Relaxed crystal structures

SbTeS5 (P1), relaxed in r2SCAN+rVV10:
{"group": "P1", "cell": {"a": 6.254, "b": 7.198, "c": 10.132, "alpha": 68.11, "beta": 74.18, "gamma": 84.06}, "sites": [["Sb", "1a", 0, 0, 0], ["Sb", "1a", 0.3768, 1.0655, 0.2682], ["Te", "1a", 0.2018, 0.1776, 0.5862], ["Te", "1a", 0.9062, 0.7073, 0.5281], ["S", "1a", -0.0243, -0.0792, 0.7856], ["S", "1a", 0.4031, 0.1089, -0.1072], ["S", "1a", 0.5093, 0.9134, 0.0705], ["S", "1a", 0.4124, 0.706, 0.4286], ["S", "1a", 0.6667, 0.4607, 0.1785], ["S", "1a", 0.5003, 0.6936, 0.6132], ["S", "1a", 0.6252, 0.44, -0.013], ["S", "1a", 0.7334, 1.1626, 0.2904], ["S", "1a", 0.9314, 0.368, -0.1172], ["S", "1a", 0.9497, 0.4124, 0.4629]]}

AsTeS5 (P1), relaxed in r2SCAN+rVV10:
{"group": "P1", "cell": {"a": 6.42, "b": 7.15, "c": 9.638, "alpha": 71.69, "beta": 76.82, "gamma": 83.82}, "sites": [["As", "1a", 0, 0, 0], ["As", "1a", 0.3323, 0.9664, 0.2805], ["Te", "1a", 0.1331, 0.1249, 0.5919], ["Te", "1a", 0.8475, 0.6574, 0.5425], ["S", "1a", -0.0968, -0.0717, 0.8096], ["S", "1a", 0.3587, 0.0285, -0.0876], ["S", "1a", 0.4609, 0.8268, 0.0911], ["S", "1a", 0.3484, 0.6485, 0.4419], ["S", "1a", 0.5599, 0.3736, 0.1936], ["S", "1a", 0.4556, 0.6528, 0.6253], ["S", "1a", 0.6477, 0.3828, -0.0291], ["S", "1a", 0.6266, 1.0875, 0.3131], ["S", "1a", 0.9738, 0.3374, -0.0705], ["S", "1a", 0.8916, 0.3617, 0.4658]]}

BiSeS5 (P1), relaxed in r2SCAN+rVV10:
{"group": "P1", "cell": {"a": 6.37, "b": 7.001, "c": 10.236, "alpha": 67.49, "beta": 70.82, "gamma": 82.06}, "sites": [["Bi", "1a", 0, 0, 0], ["Bi", "1a", 0.3999, 1.088, 0.2844], ["Se", "1a", 0.2289, 0.2067, 0.5906], ["Se", "1a", 0.9353, 0.7068, 0.5153], ["S", "1a", 0.0371, -0.065, 0.7567], ["S", "1a", 0.4009, 0.1498, -0.0922], ["S", "1a", 0.5003, 0.9263, 0.0774], ["S", "1a", 0.4608, 0.7044, 0.4417], ["S", "1a", 0.7328, 0.4844, 0.1683], ["S", "1a", 0.5677, 0.6993, 0.6101], ["S", "1a", 0.6326, 0.4695, -0.0027], ["S", "1a", 0.7991, 1.1739, 0.2703], ["S", "1a", 0.9049, 0.3848, -0.1396], ["S", "1a", 1.0181, 0.4267, 0.457]]}

AsSeS5 (P1), relaxed in r2SCAN+rVV10:
{"group": "P1", "cell": {"a": 6.502, "b": 7.101, "c": 9.286, "alpha": 71.44, "beta": 76.14, "gamma": 82.23}, "sites": [["As", "1a", 0, 0, 0], ["As", "1a", 0.3186, 0.962, 0.2918], ["Se", "1a", 0.0982, 0.1485, 0.5939], ["Se", "1a", 0.8045, 0.6347, 0.5516], ["S", "1a", -0.0956, -0.0559, 0.7967], ["S", "1a", 0.3543, 0.0325, -0.0916], ["S", "1a", 0.459, 0.8264, 0.0925], ["S", "1a", 0.3258, 0.6422, 0.4612], ["S", "1a", 0.5383, 0.366, 0.2103], ["S", "1a", 0.4534, 0.6358, 0.6423], ["S", "1a", 0.6372, 0.3801, -0.022], ["S", "1a", 0.603, 1.0755, 0.3339], ["S", "1a", 0.9613, 0.3389, -0.0613], ["S", "1a", 0.8794, 0.368, 0.4687]]}

LaSeS5 (P1), relaxed in r2SCAN+rVV10:
{"group": "P1", "cell": {"a": 5.455, "b": 7.853, "c": 9.84, "alpha": 71.71, "beta": 70.67, "gamma": 95.48}, "sites": [["La", "1a", 0, 0, 0], ["La", "1a", 0.4084, -0.0789, 0.409], ["Se", "1a", 0.2784, 0.1487, 0.6347], ["Se", "1a", 0.9301, 0.5344, 0.6158], ["S", "1a", 0.0909, -0.1471, 0.7353], ["S", "1a", 0.5677, 0.0664, -0.1076], ["S", "1a", 0.4144, 0.8444, 0.1039], ["S", "1a", 0.6507, 0.6556, 0.3081], ["S", "1a", 0.8028, 0.29, 0.2756], ["S", "1a", 0.5873, 0.5672, 0.5386], ["S", "1a", 0.7518, 0.3153, 0.0673], ["S", "1a", 0.9743, 0.061, 0.3017], ["S", "1a", 1.1283, 0.3903, -0.0944], ["S", "1a", 0.0357, 0.3121, 0.518]]}

LaSeS5 (P1), relaxed in r2SCAN+rVV10:
{"group": "P1", "cell": {"a": 6.356, "b": 7.576, "c": 8.828, "alpha": 69.62, "beta": 74.06, "gamma": 102.5}, "sites": [["La", "1a", 0, 0, 0], ["La", "1a", 0.5297, 0.3027, 0.0749], ["Se", "1a", 0.2478, -0.0151, 0.6293], ["Se", "1a", 0.9264, 0.483, 0.6748], ["S", "1a", -0.1011, -0.2612, 0.7469], ["S", "1a", 0.6032, 0.0062, -0.1123], ["S", "1a", 0.1398, 0.6749, 0.2182], ["S", "1a", 0.4871, 0.7159, 0.0771], ["S", "1a", 0.707, 0.0535, 0.283], ["S", "1a", 0.6464, 0.448, 0.5712], ["S", "1a", 0.9805, 0.3167, 0.1034], ["S", "1a", 1.1547, -0.0946, 0.2862], ["S", "1a", 1.3575, 0.395, -0.2139], ["S", "1a", 0.2232, 0.2404, 0.4313]]}
